Relaxed structures: Cmcm ZrSi2(010) on Fm-3m Co(100)

1 cell of ZrSi2(010) on 2 of Co(100), with [100] along [001]; the film is strained by −4.4% and −4.9% in the plane and +4.4% along its normal. The learned potential PET-MAD placed the film on the substrate, for up to three pairs of terminations. DFT then relaxed up to 6 Å on each side of the interface, with the rest of the substrate held and the rest of the film rigid, and the same atoms of each slab alone.

The strained slab of Cmcm ZrSi2(010) alone (8 Si and 4 Zr atoms), relaxed in r2SCAN+rVV10:
12
Lattice="2.4765 2.4765 0 -2.4765 2.4765 0 0 0 26.88" pbc="T T F"
Si -1.233 1.237 6.552
Zr -1.233 3.713 7.372
Si -2.473 2.476 9.556
Si 0.004 2.474 9.561
Zr -1.236 1.236 11.755
Si -1.235 3.712 12.674
Si 0.004 2.478 14.203
Zr -2.473 2.477 15.122
Si -1.235 1.238 17.302
Si -1.236 3.716 17.302
Zr -0.001 2.477 19.46
Si 2.474 2.477 20.214

The interface (14 Co, 8 Si and 4 Zr atoms), relaxed in r2SCAN+rVV10:
26
Lattice="2.4765 2.4765 0 -2.4765 2.4765 0 0 0 38.4" pbc="T T F"
Co 0 0 6.68
Co 0 2.477 6.68
Co -1.238 1.238 8.431
Co 1.238 1.238 8.431
Co 0 0 10.182
Co 0 2.477 10.182
Co -1.238 1.238 11.933
Co 1.238 1.238 11.933
Co 0 0 13.665
Co 0 2.477 13.672
Co -1.238 1.239 15.425
Co 1.238 1.239 15.424
Co 0 0.001 17.06
Co 0 2.477 17.199
Si -1.239 1.239 18.716
Si 1.238 1.239 18.716
Zr -0.001 0.001 20.934
Si -0.001 2.477 21.843
Si 1.238 1.239 23.361
Zr -1.238 1.238 24.28
Si 0.001 2.474 26.465
Si 0 4.951 26.461
Zr 1.237 1.237 28.621
Si 1.237 3.713 29.613
Si 2.47 2.475 31.233
Zr -0.006 2.476 31.762

The strained slab of Cmcm ZrSi2(010) alone (8 Si and 4 Zr atoms), relaxed in r2SCAN+rVV10:
12
Lattice="2.4765 2.4765 0 -2.4765 2.4765 0 0 0 26.88" pbc="T T F"
Si -1.239 3.713 6.908
Si 1.237 3.713 6.884
Zr -0.001 4.951 9.199
Si -0.001 2.474 10.014
Si -1.239 3.713 11.556
Zr 1.237 3.712 12.475
Si 0 2.472 14.661
Si -0.001 4.949 14.657
Zr -1.241 3.711 16.817
Si 1.236 3.711 17.809
Si 2.469 2.473 19.428
Zr -0.008 2.474 19.958
